Relaxed structures: amorphous Hf59Y35Ti6 oxide

A learned potential made each cell by melting and quenching, and DFT then relaxed it at 0 K.

A cell of the glass, with its volume free (Hf21O64Ti2Y12), relaxed in r2SCAN+rVV10:
99
Lattice="10.8745 0 0 0 10.8745 0 0 0 10.8745" pbc="T T T"
O 2.575 7.368 0.042
O 8.569 6.652 0.221
O 1.823 2.615 0.289
O 1.119 9.948 0.303
Hf 8.203 0.967 0.482
O 10.295 1.549 0.66
O 6.201 1.553 0.759
O 5.997 8.241 0.788
Hf 2.453 0.536 0.971
O 3.575 4.782 1.018
O 0.103 7.385 1.041
O 8.769 10.04 1.002
Hf 9.752 5.547 1.444
O 1.059 4.996 1.793
O 3.645 2.036 1.92
Y 5.667 5.38 2.024
Hf 1.945 6.844 1.957
O 3.819 10.282 1.975
Ti 2.63 3.604 2.144
Y 10.572 9.532 2.112
O 8.373 1.634 2.414
O 3.931 7.032 2.399
O 1.233 0.416 2.529
O 7.879 5.418 2.468
Hf 10.513 1.798 2.632
Hf 5.239 8.881 2.575
Hf 5.538 1.433 2.717
O 9.911 3.772 2.672
O 5.932 3.392 2.8
O 6.447 10.42 2.971
O 1.431 8.552 3.114
O 1.302 2.872 3.446
O 10.015 6.199 3.498
O 6.207 7.202 3.536
Y 7.895 3.421 3.701
O 3.482 4.16 3.66
O 9.091 8.57 3.77
O 10.087 0.33 3.913
O 1.706 6.109 4.032
Hf 8.033 6.807 4.15
Hf 0.264 4.596 4.189
Y 2.614 10.215 4.228
O 4.146 1.081 4.37
O 4.329 8.922 4.362
Y 8.125 10.547 4.532
O 6.735 1.598 4.643
Y 3.755 6.794 4.689
Y 0.316 7.73 4.861
Hf 2.87 2.661 5.033
O 9.656 3.315 5.203
O 7.609 5.05 5.206
O 1.827 0.972 5.582
O 2.367 8.284 5.839
O 1.325 3.655 5.931
O 10.48 5.771 5.998
Hf 5.41 1.058 6.097
O 4.447 3.003 6.207
O 7.918 7.5 6.161
O 6.378 10.124 6.3
O 8.963 0.617 6.442
Y 10.811 1.708 6.367
O 5.026 6.75 6.52
O 10.512 8.911 6.472
O 2.658 5.707 6.651
Hf 8.787 4.552 6.777
Hf 6.253 8.233 7.23
O 3.897 0.449 7.411
Y 5.036 4.638 7.518
Hf 0.917 5.09 7.458
Hf 2.914 7.559 7.598
Hf 9.45 7.886 7.658
O 6.425 1.59 7.784
O 10.191 3.414 7.809
O 7.193 4.325 8.018
Hf 7.958 0.369 8.09
O 7.947 9.196 8.137
O 9.293 5.898 8.246
Ti 2.419 0.167 8.388
O 1.043 6.952 8.351
O 4.577 8.481 8.443
O 0.954 1.333 8.504
O 1.978 9.28 8.538
O 6.799 7.077 8.942
O 3.675 5.738 8.977
O 4.314 3.131 9.122
O 1.193 4.242 9.266
O 8.989 1.511 9.416
O 9.922 8.529 9.513
Y 5.253 1.233 9.658
Hf 7.815 5.362 9.75
Hf 10.735 2.678 9.819
O 7.02 10.75 9.921
O 3.288 0.386 9.987
Hf 3.001 4.149 10.091
Hf 0.929 8.289 10.097
Y 4.773 7.171 10.26
Y 7.837 8.661 10.463
O 9.412 4.189 10.671
O 6.071 5.271 10.758

A cell of the glass, with its volume free (Hf20O62Ti2Y12), relaxed in r2SCAN+rVV10:
96
Lattice="10.8748 0 0 0 10.8748 0 0 0 10.8748" pbc="T T T"
Hf 1.577 2.305 0.059
O 6.894 7.119 0.056
O 6.476 10.631 0.186
O 0.951 5.65 0.314
O 5.017 5.271 0.429
O 3.419 7.566 0.458
O 2.862 3.609 0.626
O 3.504 10.393 0.72
O 9.283 8.358 0.82
O 0.911 8.524 0.949
O 9.496 5.723 1.005
O 10.792 3.217 1.104
Y 10.393 10.376 1.221
O 1.371 0.864 1.523
Y 4.978 3.426 1.624
Y 5.254 7.277 1.574
O 7.038 8.829 1.895
O 8.498 0.529 1.988
Hf 0.262 4.993 2.212
Hf 8.406 7.157 2.321
Hf 3.131 0.338 2.573
Ti 6.902 10.559 2.623
O 5.186 0.232 2.654
O 6.763 6.118 2.742
O 6.931 3.07 2.869
O 1.925 5.936 2.934
Hf 1.15 7.973 2.999
O 2.7 9.28 3.021
O 3.571 2.314 3.09
O 10.308 6.644 3.23
O 10.596 9.348 3.188
Y 9.058 2.209 3.269
O 10.28 3.996 3.744
O 4.896 7.986 3.685
O 8.071 7.808 4.193
O 7.415 10.586 4.354
O 4.995 4.952 4.451
O 2.959 0.225 4.739
O 10.043 0.887 4.747
Hf 6.591 3.681 4.701
Hf 6.222 6.814 4.738
Y 2.905 5.699 4.948
O 1.804 7.816 4.913
Hf 3.579 9.019 4.954
Y 9.405 9.554 5.016
Hf 3.569 2.097 5.145
Y 9.782 5.516 5.348
O 8.133 2.524 5.377
O 7.594 5.304 5.352
O 5.518 2.176 5.483
O 2.412 3.644 5.582
O 4.263 7.154 5.968
O 5.062 9.877 6.176
Y 6.643 0.397 6.423
Hf 9.836 1.99 6.402
O 9.75 7.501 6.374
O 1.213 5.682 6.508
O 6.566 7.758 6.489
O 10.211 3.901 6.765
O 0.887 1.806 7.025
O 2.854 8.988 6.964
O 0.249 9.932 6.986
O 8.408 9.86 7.032
Y 1.008 7.764 7.114
O 3.579 1.781 7.163
Hf 1.326 3.797 7.362
Hf 8.16 7.756 7.628
Hf 4.861 8.324 7.632
Y 2.194 0.132 7.727
O 8.911 1.306 8.049
O 5.813 1.057 8.512
O 7.541 6.121 8.527
Hf 9.879 10.389 8.512
O 2.945 4.194 8.567
Hf 4.393 2.756 8.737
O 5.827 4.083 8.783
O 6.621 8.883 8.815
O 4.718 6.679 8.897
O 10.144 5.855 9.112
O 3.857 9.629 9.108
O 9.386 8.481 9.173
O 1.471 7.594 9.323
O 0.53 3.16 9.383
Ti 6.154 5.725 9.573
O 3.002 1.411 9.671
O 0.832 10.435 9.653
Y 7.533 1.606 9.927
Hf 4.763 0.211 10.213
Hf 9.947 4.281 10.314
Y 2.991 5.642 10.313
O 8.957 10.753 10.323
O 8.205 3.503 10.392
Hf 10.602 7.187 10.499
Hf 2.394 9.016 10.506
Hf 7.606 9.004 10.599
O 5.274 2.177 10.743

A cell of the glass, with its volume free (Hf21O64Ti2Y12), relaxed in r2SCAN+rVV10:
99
Lattice="10.8527 0 0 0 10.8527 0 0 0 10.8527" pbc="T T T"
O 2.007 0.054 0.011
O 4.826 7.318 0.096
O 7.138 2.91 0.311
O 0.86 7.908 0.265
O 7.747 7.981 0.366
O 4.532 1.396 0.665
O 9.983 9.644 1.003
Ti 8.78 2.589 1.087
O 2.48 5.859 1.143
Hf 7.902 9.939 1.077
O 3.099 8.848 1.208
O 5.843 9.789 1.179
Hf 2.605 1.64 1.325
Hf 7.838 6.117 1.313
Hf 5.417 3.078 1.409
Y 0.245 5.828 1.361
Hf 1.097 9.724 1.403
O 8.988 4.403 1.588
O 7.92 0.975 1.815
O 3.328 3.502 1.818
Hf 4.895 8.224 1.925
O 0.754 1.029 2.088
O 6.252 4.907 2.202
O 3.174 0.331 2.734
O 9.407 6.607 2.713
O 6.643 7.433 2.792
O 0.588 4.067 2.988
O 9.319 2.454 3.098
O 8.316 9.608 3.236
O 1.17 9.095 3.271
O 5.385 2.361 3.386
O 3.933 6.809 3.351
Y 2.556 4.832 3.659
Hf 8.291 0.811 3.83
Hf 0.377 2.035 3.775
O 4.682 9.143 3.816
Hf 5.755 5.94 3.94
Y 9.381 4.604 3.96
Y 10.035 8.253 4.013
O 6.424 0.113 4.227
Hf 4.375 0.346 4.236
O 1.335 6.688 4.194
Hf 2.715 8.318 4.407
O 10.157 0.419 4.703
O 2.121 2.5 4.698
Hf 6.783 8.997 4.708
O 4.498 4.64 4.914
O 7.258 4.824 4.875
Hf 5.962 3.12 5.193
O 7.751 2.204 5.297
O 10.482 3.185 5.471
O 9.865 6.171 5.533
O 6.117 7.199 5.458
O 3.106 10.091 5.456
O 8.511 8.538 5.624
O 4.702 1.584 5.894
O 0.548 8.649 5.885
O 1.909 4.938 6.188
Hf 0.83 6.653 6.29
O 3.002 7.409 6.27
O 6.125 9.747 6.529
Hf 1.489 2.99 6.595
Y 7.896 6.585 6.701
Hf 10.609 10.326 6.721
Y 9.075 2.55 7.008
O 0.852 1.068 7.1
O 8.832 0.339 7.222
O 5.652 3.638 7.187
Y 3.998 5.331 7.195
Y 4.035 9.248 7.303
Ti 4.607 1.89 7.683
O 3.174 3.14 7.738
O 0.111 3.293 8.149
O 8.496 4.478 8.061
O 5.879 6.234 8.071
O 10.837 6.58 8.161
Hf 7.194 10.433 8.203
O 3.819 0.437 8.352
O 6.383 1.443 8.421
O 8.022 8.037 8.41
O 10.827 9.934 8.644
O 5.664 9.302 9.078
Y 6.598 3.948 9.218
Hf 10.221 4.994 9.15
O 2.996 5.806 9.189
O 3.025 8.778 9.152
Y 0.618 1.218 9.449
Hf 6.422 7.424 9.593
Y 9.782 8.395 9.863
O 8.146 10.337 9.982
O 2.112 2.503 10.396
O 4.775 3.899 10.429
O 6.999 5.655 10.43
Y 4.217 10.363 10.423
O 9.795 2.237 10.537
O 0.755 4.649 10.487
Hf 2.757 7.402 10.488
Hf 2.813 4.357 10.634
O 9.523 6.212 10.64

A cell of the glass, with its volume free (Hf20O62Ti2Y12), relaxed in r2SCAN+rVV10:
96
Lattice="10.6123 0 0 0 10.6123 0 0 0 10.6123" pbc="T T T"
Ti 4.307 1.494 0.234
O 3.959 5.419 0.253
O 0.094 2.147 0.361
O 1.832 7.331 0.424
O 7.531 9.489 0.489
O 5.107 7.839 0.635
Y 8.915 0.654 0.845
O 10.519 5.086 0.789
O 7.504 6.161 0.788
O 2.515 1.34 0.986
Hf 2.031 5.395 1.302
Hf 5.514 6.072 1.448
Hf 8.747 4.382 1.727
Y 5.642 9.687 1.695
O 4.925 1.142 1.944
Y 8.463 7.983 1.907
O 10.259 9.162 2.101
O 8.086 2.481 2.172
Y 1.828 8.461 2.378
Hf 1.33 2.066 2.48
O 6.517 4.613 2.611
O 2.533 3.862 2.684
O 3.955 6.179 2.799
O 10.091 1.092 2.854
O 1.323 6.383 2.935
O 10.314 3.59 2.965
O 6.38 7.317 3.009
O 1.739 0.015 3.091
Y 6.112 2.401 3.138
O 8.854 6.016 3.124
O 7.37 10.118 3.061
O 3.886 9.133 3.246
Hf 10.322 9.978 3.976
Ti 7.262 5.647 4.214
Hf 9.177 2.302 4.267
Hf 3.585 4.765 4.323
Y 0.202 5.29 4.338
Hf 4.716 7.63 4.276
O 1.868 1.924 4.48
O 1.024 8.644 4.543
Hf 3.157 0.243 4.65
O 5.148 0.505 4.659
O 4.807 3.251 4.7
O 8.045 4.061 4.676
O 8.784 8.788 4.711
O 7.294 1.607 4.878
O 5.479 5.763 5.031
Hf 7.033 10.131 5.083
O 3.175 6.822 5.338
O 9.787 0.713 5.421
O 2.055 4.448 5.455
O 5.931 8.486 5.572
O 10.343 3.306 5.657
O 7.863 6.317 5.91
O 10.547 6.669 6.027
O 2.856 9.533 6.13
Hf 5.573 2.097 6.311
Hf 1.672 7.788 6.304
O 3.431 1.557 6.388
Hf 1.596 2.661 6.456
Hf 8.972 7.978 6.566
Y 8.818 4.366 6.904
O 8.025 9.844 6.946
O 7.455 2.627 7.18
Y 5.859 6.643 7.207
O 5.736 0.406 7.339
O 10.531 8.882 7.513
Y 9.477 0.771 7.719
O 1.117 1.101 7.795
O 5.125 3.23 7.92
Y 3.709 10.478 7.96
O 1.853 3.841 8.088
O 9.798 2.863 8.287
O 4.197 5.75 8.284
O 1.896 7.482 8.265
O 7.742 7.618 8.277
O 4.979 8.489 8.281
O 7.148 5.052 8.396
O 9.975 5.518 8.559
Y 6.766 9.69 8.938
Hf 6.957 3.03 9.115
Hf 3.64 4.029 9.122
O 3.264 1.761 9.235
O 7.78 1.191 9.52
Hf 0.552 8.485 9.471
Hf 0.149 3.95 9.644
Hf 8.435 6.203 9.604
Y 3.644 7.423 9.632
O 2.238 9.725 9.736
O 10.296 10.389 9.784
Hf 1.41 0.982 9.855
O 5.007 10.579 10.198
O 8.445 3.983 10.347
O 9.599 7.66 10.408
O 5.314 3.039 10.456
O 2.02 3.923 10.511

A cell of the glass, with its volume free (Hf20O62Ti2Y12), relaxed in r2SCAN+rVV10:
96
Lattice="10.4786 0 0 0 10.4786 0 0 0 10.4786" pbc="T T T"
O 4.198 1.681 0.168
O 1.094 5.25 0.447
O 8.289 5.632 0.611
Hf 2.949 6.61 0.646
O 6.103 10.404 0.552
O 9.948 3.111 0.805
Hf 9.892 6.828 0.802
O 1.35 7.913 0.782
Hf 4.118 10.096 0.798
Hf 0.154 0.964 0.914
O 6.31 2.417 1.267
Hf 4.474 3.668 1.296
O 4.054 8.124 1.427
O 1.937 0.185 1.534
Hf 7.864 3.804 1.451
O 8.607 8.211 1.528
O 2.457 3.03 1.579
O 6.161 4.822 2.044
O 3.436 5.345 2.121
Y 6.299 7.064 2.063
Hf 0.887 4.197 2.295
O 0.413 6.388 2.59
O 9.764 10.342 2.624
O 4.21 0.241 2.684
Y 1.204 8.834 2.842
O 0.604 2.079 2.878
Y 6.254 0.979 2.996
Hf 2.707 1.606 3.126
O 9.352 4.468 3.083
O 6.404 9.134 3.075
O 7.944 2.479 3.273
O 4.423 2.861 3.256
Hf 8.361 8.933 3.525
O 7.893 6.888 3.699
Hf 9.583 1.431 4.036
O 1.793 4.304 4.064
O 5.201 6.902 4.099
O 2.486 7.522 4.131
Hf 9.667 6.117 4.21
O 2.288 10.21 4.224
Y 3.96 5.146 4.308
Y 4.382 8.974 4.31
O 7.933 0.248 4.469
O 10.2 8.181 4.451
O 5.405 0.573 5.088
O 2.438 2.071 5.095
Y 7.788 3.545 5.291
O 10.361 0.169 5.412
O 5.844 4.408 5.446
O 9.949 2.813 5.534
O 0.547 5.709 5.737
O 8.03 8.568 5.705
Ti 1.864 7.3 5.811
O 8.564 5.466 5.869
Y 6.574 6.643 5.942
Hf 1.377 3.712 6.015
Hf 1.899 0.37 6.176
Y 4.817 2.395 6.205
O 5.509 8.649 6.22
O 3.246 6.382 6.349
Ti 9.748 9.164 6.392
Hf 6.847 10.249 6.398
O 3.34 3.996 6.529
O 2.591 8.884 6.578
O 7.349 1.86 6.679
O 0.228 7.744 7.053
O 3.589 0.711 7.206
O 1.347 2.19 7.402
Hf 9.773 5.845 7.609
O 8.571 9.939 7.634
O 0.551 10.236 7.646
Y 9.514 1.553 7.848
O 5.287 6.205 7.88
O 1.308 5.067 7.977
Y 4.369 8.666 8.036
O 7.855 6.393 8.052
Hf 3.462 5.254 8.2
O 9.618 3.891 8.323
O 4.954 2.54 8.367
O 6.069 10.23 8.356
Hf 3.056 1.654 8.91
O 2.901 7.113 9.096
Y 1.099 8.72 9.117
O 2.79 3.641 9.348
O 10.05 7.031 9.332
Hf 6.583 5.779 9.441
O 3.113 9.969 9.495
Hf 0.767 3.744 9.567
O 8.221 1.238 9.685
Hf 6.285 1.784 9.731
O 1.068 1.71 9.767
O 6.962 3.789 9.889
Y 7.82 9.42 9.883
O 4.494 5.301 10.235
O 6.408 7.583 10.279
O 10.063 9.868 10.327

A cell of the glass, with its volume free (Hf20O62Ti2Y12), relaxed in r2SCAN+rVV10:
96
Lattice="10.9046 0 0 0 10.9046 0 0 0 10.9046" pbc="T T T"
O 10.132 9.718 0.148
O 8.351 1.087 0.222
Y 5.887 8.04 0.173
O 7.436 9.672 0.339
O 4.806 10.05 0.332
Hf 6.263 0.698 0.423
O 0.396 7.17 0.351
O 10.747 3.218 0.668
O 4.01 3.183 0.848
Hf 10.704 5.312 0.839
O 8.66 5.181 0.877
O 4.208 6.824 0.892
Hf 2.001 2.883 1.01
Hf 2.31 7.326 1.058
O 1.85 5.035 1.17
O 6.746 2.567 1.319
O 2.036 0.892 1.579
O 5.947 4.847 1.655
Hf 3.474 10.521 1.774
Y 8.953 2.616 1.866
Ti 9.101 9.448 1.888
O 5.001 0.94 2.098
O 8.964 7.726 2.157
O 6.402 7.364 2.326
O 2.452 8.882 2.302
Hf 5.158 2.998 2.533
Hf 7.75 5.755 2.684
Hf 4.73 6.178 2.84
O 1.244 2.996 2.945
O 10.816 5.797 2.858
O 2.728 6.654 3.095
O 10.455 9.725 3.126
O 7.811 10.146 3.179
O 9.755 1.397 3.438
Hf 1.68 4.89 3.4
O 8.507 4.071 3.489
O 3.759 4.343 3.473
Y 0.991 0.826 3.664
O 3.115 10.489 3.965
O 6.092 5.142 4.083
O 4.762 7.687 4.244
Y 10.241 7.668 4.176
O 5.218 2.307 4.391
Hf 2.963 8.468 4.43
Y 6.809 8.494 4.434
O 8.22 6.648 4.463
Hf 8.896 0.141 4.783
O 1.303 7.628 4.989
O 2.199 1.861 5.224
O 1.1 4.775 5.257
Hf 5.114 4.028 5.512
O 8.847 9.077 5.512
Y 4.141 0.802 5.582
O 5.727 10.14 5.619
O 10.774 0.23 5.737
Y 8.75 4.779 5.717
O 7.913 1.194 6.056
Hf 1.006 3.056 6.309
O 10.157 6.669 6.332
O 6.791 4.089 6.549
O 4.104 5.485 6.461
O 3.218 8.373 6.541
Y 1.868 6.273 6.743
O 10.019 3.398 6.914
O 6.788 7.999 6.885
O 4.825 2.436 6.963
Hf 8.862 7.83 7.224
Hf 5.776 9.649 7.535
Ti 0.004 0.189 7.586
O 1.146 1.588 7.748
O 1.901 4.075 7.731
O 8.012 5.944 7.666
Y 7.072 2.196 7.788
O 4.016 10.663 7.802
Y 5.676 6.158 7.916
O 9.758 9.52 8.175
O 1.485 7.437 8.479
Hf 2.953 9.002 8.47
O 1.213 10.058 8.579
O 9.648 1.117 8.712
Y 3.538 2.721 8.72
O 7.002 10.742 8.658
O 4.912 8.203 8.847
Y 10.823 2.971 9.197
O 4.712 4.493 9.177
O 9.225 7.529 9.346
O 7.667 3.701 9.467
Hf 8.5 5.601 9.571
O 10.425 5.062 9.697
Hf 0.207 8.467 9.685
Hf 8.725 10.526 9.811
O 5.607 1.956 9.866
O 1.854 2.44 10.041
O 6.58 6.114 10.104
O 2.357 8.741 10.504
Hf 5.961 4.004 10.63
